Relaxed point defects in CoNiPt2 (P4/mmm)

Each is one defect in a periodic cell, named by the atoms that it adds and removes. Nearby atoms may have rearranged, and its site needn't be the most stable one. Unless it was free, the lattice is the bulk crystal's, which may come from another functional.

One Co vacancy (Co15Ni16Pt32, net moment 57.8 μB), relaxed in r2SCAN:
63
Lattice="-5.3798 -5.3798 7.3084 -5.3798 5.3798 7.3084 -21.5191 0 14.6167" pbc="T T T"
Pt -1.334 -1.334 1.813
Pt -1.334 1.334 1.813
Ni -2.691 0 3.648
Ni -2.69 -2.69 3.654
Ni -5.38 0 3.654
Ni -2.69 2.69 3.654
Pt -4.046 -4.046 5.496
Pt -4.036 -1.347 5.479
Pt -4.036 1.347 5.479
Pt -4.046 4.046 5.496
Co -8.053 -2.706 7.308
Co -5.38 -2.659 7.308
Co -10.76 0 7.308
Co -8.077 0 7.308
Co -5.38 0 7.308
Co -8.053 2.706 7.308
Co -5.38 2.659 7.308
Pt -9.413 -4.036 9.138
Pt -12.102 -1.343 9.138
Pt -9.417 -1.343 9.138
Pt -12.102 1.343 9.138
Pt -9.417 1.343 9.138
Pt -9.413 4.036 9.138
Ni -13.449 -2.69 10.963
Ni -10.76 -2.691 10.968
Ni -16.139 0 10.963
Ni -13.451 0 10.968
Ni -10.76 0 10.977
Ni -13.449 2.69 10.963
Ni -10.76 2.691 10.968
Pt -12.103 -4.033 12.787
Pt -14.793 -1.344 12.787
Pt -12.093 -1.334 12.804
Pt -14.793 1.344 12.787
Pt -12.093 1.334 12.804
Pt -12.103 4.033 12.787
Co -18.845 -2.674 14.617
Co -16.139 -2.698 14.617
Co -18.799 0 14.617
Co -16.139 0 14.617
Co -13.48 0 14.617
Co -18.845 2.674 14.617
Co -16.139 2.698 14.617
Pt -20.175 -4.033 16.446
Pt -20.185 -1.334 16.429
Pt -17.486 -1.344 16.446
Pt -20.185 1.334 16.429
Pt -17.486 1.344 16.446
Pt -20.175 4.033 16.446
Ni -21.519 -2.691 18.265
Ni -21.519 0 18.256
Ni -18.828 0 18.265
Ni -21.519 2.691 18.265
Pt -22.866 -4.036 20.096
Pt -22.862 -1.343 20.095
Pt -20.176 -1.343 20.095
Pt -22.862 1.343 20.095
Pt -20.176 1.343 20.095
Pt -22.866 4.036 20.096
Co -24.201 0 21.925
Pt -28.243 -1.347 23.754
Pt -28.243 1.347 23.754
Ni -29.587 0 25.585
